Relaxed structures: P-4m2 InGaSb2(100) [zincblende (110)] on I4/mmm Ba2PbO4(001)

2 cells of InGaSb2(100) on 3 of Ba2PbO4(001), with [010] along [010]; the film is strained by +1.2% and −3.0% in the plane and +0.3% along its normal. The learned potential PET-MAD placed the film on the substrate, for up to three pairs of terminations. DFT then relaxed up to 6 Å on each side of the interface, with the rest of the substrate held and the rest of the film rigid, and the same atoms of each slab alone.

The interface (18 Ba, 10 Ga, 10 In, 36 O, 9 Pb and 20 Sb atoms), relaxed in r2SCAN+rVV10:
103
Lattice="4.3103 0 0 0 12.931 0 0 0 56" pbc="T T F"
O 4.304 0.004 7.593
O 4.304 4.314 7.593
O 4.304 8.624 7.593
Ba 2.155 2.153 7.811
Ba 2.155 6.463 7.811
Ba 2.155 10.774 7.811
Pb 4.308 0.002 9.72
O 4.3 2.157 9.71
O 2.152 4.306 9.712
Pb 4.308 4.312 9.72
O 4.3 6.467 9.71
O 2.152 8.616 9.712
Pb 4.308 8.623 9.72
O 4.3 10.777 9.71
O 2.152 12.927 9.712
Ba 2.148 2.151 11.643
Ba 2.148 6.462 11.643
Ba 2.148 10.772 11.643
O 4.309 0.007 11.877
O 4.309 4.317 11.877
O 4.309 8.628 11.877
O 2.155 2.155 14.176
O 2.155 6.465 14.176
O 2.155 10.776 14.176
Ba 0 0 14.42
Ba 0 4.31 14.42
Ba 0 8.621 14.42
O 2.155 0 16.337
O 0 2.155 16.337
Pb 2.155 2.155 16.337
O 2.155 4.31 16.337
O 0 6.465 16.337
Pb 2.155 6.465 16.337
O 2.155 8.621 16.337
O 0 10.776 16.337
Pb 2.155 10.776 16.337
Ba 0 0 18.255
Ba 0 4.31 18.255
Ba 0 8.621 18.255
O 2.155 2.155 18.498
O 2.155 6.465 18.498
O 2.155 10.776 18.498
O 0.001 4.255 20.738
O 0.001 12.637 20.767
O 0.001 8.852 20.918
Ba 2.156 2.223 20.999
Ba 2.157 6.526 21.095
Ba 2.156 10.709 21.058
O 0.001 2.09 22.751
O 2.156 4.31 22.818
O 0.002 6.485 22.785
Pb 0.001 0.001 22.869
Pb 0.001 4.337 22.873
O 2.156 0.064 23.105
Pb 0.001 8.644 23.153
O 2.156 8.735 23.456
O 0.002 10.92 23.53
Ba 2.157 2.299 24.785
O 0.001 4.051 24.926
Ba 2.154 6.152 25.172
Ba 2.158 11.273 25.176
O 4.308 0.301 25.753
O 4.309 7.197 26.028
In 4.309 1.138 27.675
In 4.307 7.852 27.938
Sb 2.154 2.934 28.078
Sb 2.152 9.571 28.183
Sb 4.307 5.932 30.08
Sb 4.307 12.464 30.097
Ga 2.152 4.36 30.26
Ga 2.152 10.919 30.364
In 4.307 7.618 32.339
In 4.307 1.189 32.36
Sb 2.152 2.961 32.513
Sb 2.152 9.412 32.529
Ga 2.152 4.479 34.674
Sb 4.308 6.01 34.675
Ga 2.152 10.944 34.674
Sb 4.308 12.476 34.675
In 4.305 1.237 36.905
Sb 2.151 3.005 36.904
In 4.305 7.702 36.905
Sb 2.151 9.471 36.904
Ga 2.152 4.479 39.133
Sb 4.308 6.01 39.134
Ga 2.152 10.944 39.133
Sb 4.308 12.476 39.134
In 4.305 1.237 41.364
Sb 2.151 3.005 41.363
In 4.305 7.702 41.364
Sb 2.151 9.471 41.363
Ga 2.152 4.479 43.592
Sb 4.308 6.01 43.593
Ga 2.152 10.944 43.592
Sb 4.308 12.476 43.593
Sb 2.154 2.949 45.758
Sb 2.154 9.414 45.758
In 0 1.155 45.931
In 0 7.621 45.931
Ga 2.147 4.919 47.484
Ga 2.147 11.385 47.484
Sb 4.305 6.143 48.367
Sb 4.305 12.608 48.367

The strained slab of P-4m2 InGaSb2(100) [zincblende (110)] alone (10 Ga, 10 In and 20 Sb atoms), relaxed in r2SCAN+rVV10:
40
Lattice="4.3103 0 0 0 12.931 0 0 0 34.56" pbc="T T F"
Sb 2.146 3.238 6.98
Sb 2.144 9.701 6.98
In 4.298 1.706 7.755
In 4.298 8.168 7.753
Ga 2.159 4.431 9.368
Sb 0.004 5.973 9.44
Ga 2.159 10.895 9.366
Sb 0.004 12.438 9.441
In 4.308 1.232 11.668
Sb 2.153 3.011 11.653
In 4.308 7.697 11.668
Sb 2.153 9.478 11.652
Ga 2.151 4.466 13.887
Sb 4.307 5.998 13.888
Ga 2.151 10.932 13.887
Sb 4.307 12.463 13.888
In 4.304 1.224 16.118
Sb 2.151 2.993 16.116
In 4.304 7.69 16.118
Sb 2.151 9.458 16.116
Ga 2.151 4.466 18.346
Sb 4.307 5.998 18.347
Ga 2.151 10.932 18.346
Sb 4.307 12.463 18.347
In 4.304 1.224 20.577
Sb 2.151 2.993 20.575
In 4.304 7.69 20.577
Sb 2.151 9.458 20.575
Ga 2.151 4.466 22.805
Sb 4.307 5.998 22.806
Ga 2.151 10.932 22.805
Sb 4.307 12.463 22.806
Sb 2.154 2.936 24.97
Sb 2.154 9.402 24.97
In 0 1.143 25.144
In 0 7.608 25.144
Ga 2.147 4.907 26.697
Ga 2.147 11.372 26.697
Sb 4.305 6.13 27.58
Sb 4.305 12.596 27.58

The interface (18 Ba, 10 Ga, 10 In, 36 O, 9 Pb and 20 Sb atoms), relaxed in r2SCAN+rVV10:
103
Lattice="4.3103 0 0 0 12.931 0 0 0 56" pbc="T T F"
O 4.304 0.004 7.496
O 4.304 4.314 7.496
O 4.304 8.624 7.496
Ba 2.155 2.153 7.714
Ba 2.155 6.463 7.714
Ba 2.155 10.774 7.714
Pb 4.308 0.002 9.623
O 4.3 2.157 9.613
O 2.152 4.306 9.615
Pb 4.308 4.312 9.623
O 4.3 6.467 9.613
O 2.152 8.616 9.615
Pb 4.308 8.623 9.623
O 4.3 10.777 9.613
O 2.152 12.927 9.615
Ba 2.148 2.151 11.546
Ba 2.148 6.462 11.546
Ba 2.148 10.772 11.546
O 4.309 0.007 11.78
O 4.309 4.317 11.78
O 4.309 8.628 11.78
O 2.155 2.155 14.079
O 2.155 6.465 14.079
O 2.155 10.776 14.079
Ba 0 0 14.323
Ba 0 4.31 14.323
Ba 0 8.621 14.323
O 2.155 0 16.24
O 0 2.155 16.24
Pb 2.155 2.155 16.24
O 2.155 4.31 16.24
O 0 6.465 16.24
Pb 2.155 6.465 16.24
O 2.155 8.621 16.24
O 0 10.776 16.24
Pb 2.155 10.776 16.24
Ba 0 0 18.157
Ba 0 4.31 18.157
Ba 0 8.621 18.157
O 2.155 2.155 18.401
O 2.155 6.465 18.401
O 2.155 10.776 18.401
O 0.002 0.231 20.686
O 0.002 8.282 20.661
O 0.003 4.337 20.78
Ba 2.157 10.819 20.913
Ba 2.156 2.124 21.012
Ba 2.156 6.443 20.954
O 0.003 10.755 22.461
Pb 0.002 8.63 22.772
O 2.157 8.636 22.751
Pb 0.002 12.929 22.839
O 2.157 12.886 22.785
Pb 0.003 4.288 22.941
O 0.001 2.168 23.053
O 0.002 6.438 23.181
O 2.158 4.385 23.398
Ba 2.155 10.803 24.715
Ba 2.157 6.872 24.869
O 0.002 8.77 24.887
O 0.001 12.554 24.887
Ba 2.165 1.815 25.273
O 0.009 2.658 26.46
Ga 0.011 3.688 27.922
Sb 2.167 5.226 27.987
Sb 2.167 11.783 28.075
Ga 0.011 10.505 28.849
Sb 0.011 2.239 30.312
In 2.166 6.733 30.303
In 2.166 0.481 30.415
Sb 0.011 8.516 30.538
Ga 0.011 3.599 32.602
Sb 2.166 5.145 32.636
Sb 2.166 11.644 32.619
Ga 0.011 10.102 32.676
In 2.165 0.38 34.87
Sb 0.011 2.148 34.868
In 2.165 6.846 34.87
Sb 0.011 8.614 34.868
Ga 0.012 3.622 37.098
Sb 2.167 5.154 37.099
Ga 0.012 10.088 37.098
Sb 2.167 11.619 37.099
In 2.165 0.38 39.329
Sb 0.011 2.148 39.328
In 2.165 6.846 39.329
Sb 0.011 8.614 39.328
Ga 0.012 3.622 41.557
Sb 2.167 5.154 41.558
Ga 0.012 10.088 41.557
Sb 2.167 11.619 41.558
In 2.165 0.38 43.788
Sb 0.011 2.148 43.787
In 2.165 6.846 43.788
Sb 0.011 8.614 43.787
Sb 2.173 5.109 46.008
Sb 2.173 11.575 46.008
Ga 0.018 3.565 46.072
Ga 0.018 10.03 46.072
In 2.156 0.84 47.694
In 2.156 7.306 47.694
Sb 0.003 2.374 48.464
Sb 0.003 8.84 48.464

The strained slab of P-4m2 InGaSb2(100) [zincblende (110)] alone (10 Ga, 10 In and 20 Sb atoms), relaxed in r2SCAN+rVV10:
40
Lattice="4.3103 0 0 0 12.931 0 0 0 34.56" pbc="T T F"
Sb 2.164 5.252 6.961
Sb 2.164 11.717 6.961
Ga 0.009 4.038 7.868
Ga 0.009 10.503 7.868
In 2.166 0.288 9.379
In 2.166 6.754 9.379
Sb 0.011 2.065 9.61
Sb 0.011 8.531 9.611
Sb 2.164 5.138 11.717
Sb 2.164 11.603 11.717
Ga 0.009 3.593 11.802
Ga 0.009 10.058 11.802
In 2.159 0.33 13.995
Sb 0.005 2.098 13.994
In 2.159 6.795 13.995
Sb 0.005 8.564 13.994
Ga 0.005 3.572 16.223
Sb 2.161 5.103 16.224
Ga 0.005 10.037 16.223
Sb 2.161 11.569 16.224
In 2.159 0.33 18.454
Sb 0.005 2.098 18.453
In 2.159 6.795 18.454
Sb 0.005 8.564 18.453
Ga 0.005 3.572 20.682
Sb 2.161 5.103 20.683
Ga 0.005 10.037 20.682
Sb 2.161 11.569 20.683
In 2.159 0.33 22.913
Sb 0.005 2.098 22.912
In 2.159 6.795 22.913
Sb 0.005 8.564 22.912
Sb 2.167 5.059 25.133
Sb 2.167 11.524 25.133
Ga 0.011 3.514 25.197
Ga 0.011 9.98 25.197
In 2.15 0.79 26.819
In 2.15 7.256 26.819
Sb 4.307 2.324 27.589
Sb 4.307 8.789 27.589
